Relaxed structures: Fm-3m Ag(100) on P42/mnm MgSb2O6(001)

5 cells of Ag(100) on 2 of MgSb2O6(001), with [031] along [110]; the film is strained by +1.9% and +1.9% in the plane and −2.6% along its normal. The learned potential PET-MAD placed the film on the substrate, for up to three pairs of terminations. DFT then relaxed up to 6 Å on each side of the interface, with the rest of the substrate held and the rest of the film rigid, and the same atoms of each slab alone.

The interface (Ag30Mg8O48Sb16), relaxed in r2SCAN+rVV10:
102
Lattice="4.6503 4.6503 0 -4.6503 4.6503 0 0 0 43.2" pbc="T T F"
O -1.277 3.37 6.946
O -3.37 5.928 6.949
O 1.28 5.928 6.949
O -1.277 8.02 6.946
Sb 0 0 7.385
Sb 0 4.65 7.385
Mg 2.325 2.324 8.559
Mg 2.325 6.974 8.559
O 0.914 3.735 8.861
O -0.915 5.564 8.861
O 3.736 5.564 8.861
O 0.915 8.385 8.861
O -1.405 3.246 10.357
O 3.245 3.246 10.357
Sb -4.649 4.649 10.397
Sb 0.001 4.649 10.397
O -3.246 6.054 10.358
O 1.405 6.054 10.358
O -0.921 0.924 11.862
Sb -2.325 2.325 11.856
O -3.727 3.727 11.863
O 0.923 3.727 11.863
O -0.921 5.574 11.862
Sb -2.324 6.975 11.856
Mg 0 0 13.425
O 1.437 1.437 13.425
O -1.437 3.213 13.425
O 3.213 3.213 13.425
Mg 0 4.65 13.425
O 1.437 6.087 13.425
O -0.921 0.921 15.011
Sb -2.325 2.325 14.976
Sb 2.325 2.325 14.976
O -3.729 3.729 15.011
O 0.921 3.729 15.011
O -0.921 5.571 15.011
Sb 0 0 16.502
O 1.404 1.404 16.467
O -1.404 3.246 16.467
O 3.246 3.246 16.467
Sb 0 4.65 16.502
O 1.404 6.055 16.467
O -0.888 0.888 18.052
Mg -2.325 2.325 18.052
Mg 2.325 2.325 18.052
O -3.762 3.762 18.052
O 0.888 3.762 18.052
O -0.888 5.539 18.052
O -1.409 3.25 19.623
O 3.249 3.257 19.626
Sb -0.005 4.647 19.612
Sb -4.646 4.654 19.612
O 1.401 6.044 19.626
O -3.242 6.051 19.624
O -0.901 0.944 21.103
Sb 2.329 2.329 21.089
O -3.72 3.738 21.106
O 0.901 3.708 21.103
O -0.931 5.563 21.106
Sb 2.32 6.972 21.089
O 3.243 3.28 22.604
O 1.405 6.021 22.604
O -1.474 3.19 22.675
O -3.177 6.111 22.676
Mg 0.028 0.058 22.817
Mg -0.03 4.594 22.817
Sb 2.22 6.917 24.134
Sb -2.223 7.036 24.135
O -0.966 0.988 24.437
O 0.959 3.661 24.437
O -0.89 5.619 24.392
O 0.887 8.333 24.39
Ag 3.763 4.109 26.179
Ag 0.861 5.195 26.175
Ag -0.011 2.328 26.277
Ag -2.791 3.324 26.607
Ag -1.887 5.979 26.609
Ag 1.847 3.317 28.271
Ag 2.776 5.988 28.27
Ag -0.845 4.142 28.391
Ag -3.833 5.16 28.392
Ag -0.013 6.976 28.373
Ag -0.014 2.326 30.349
Ag -2.798 3.263 30.309
Ag 3.683 4.177 30.326
Ag 0.938 5.126 30.326
Ag -1.88 6.04 30.309
Ag 1.846 3.256 32.291
Ag -0.944 4.186 32.291
Ag -3.735 5.116 32.291
Ag 2.776 6.046 32.291
Ag -0.014 6.976 32.291
Ag -0.017 2.325 34.289
Ag -2.807 3.255 34.289
Ag 3.703 4.185 34.289
Ag 0.913 5.115 34.289
Ag -1.877 6.045 34.289
Ag 1.842 3.256 36.238
Ag -0.948 4.186 36.238
Ag -3.738 5.117 36.238
Ag 2.772 6.047 36.238
Ag -0.018 6.977 36.238

The strained slab of Fm-3m Ag(100) alone (Ag30), relaxed in r2SCAN+rVV10:
30
Lattice="4.6503 4.6503 0 -4.6503 4.6503 0 0 0 23.04" pbc="T T F"
Ag -0.019 2.325 6.579
Ag -2.809 3.255 6.579
Ag 3.701 4.185 6.579
Ag 0.911 5.115 6.579
Ag -1.879 6.045 6.579
Ag 1.842 3.253 8.529
Ag -0.949 4.183 8.529
Ag -3.739 5.113 8.529
Ag 2.772 6.043 8.529
Ag -0.019 6.973 8.529
Ag -0.018 2.322 10.526
Ag -2.808 3.252 10.526
Ag 3.703 4.183 10.526
Ag 0.913 5.113 10.526
Ag -1.878 6.043 10.526
Ag 1.844 3.253 12.514
Ag -0.946 4.183 12.514
Ag -3.736 5.113 12.514
Ag 2.774 6.043 12.514
Ag -0.016 6.973 12.514
Ag -0.019 2.321 14.512
Ag -2.809 3.251 14.512
Ag 3.701 4.181 14.512
Ag 0.911 5.111 14.512
Ag -1.879 6.041 14.512
Ag 1.84 3.253 16.46
Ag -0.95 4.183 16.46
Ag -3.74 5.113 16.46
Ag 2.77 6.043 16.46
Ag -0.02 6.973 16.46
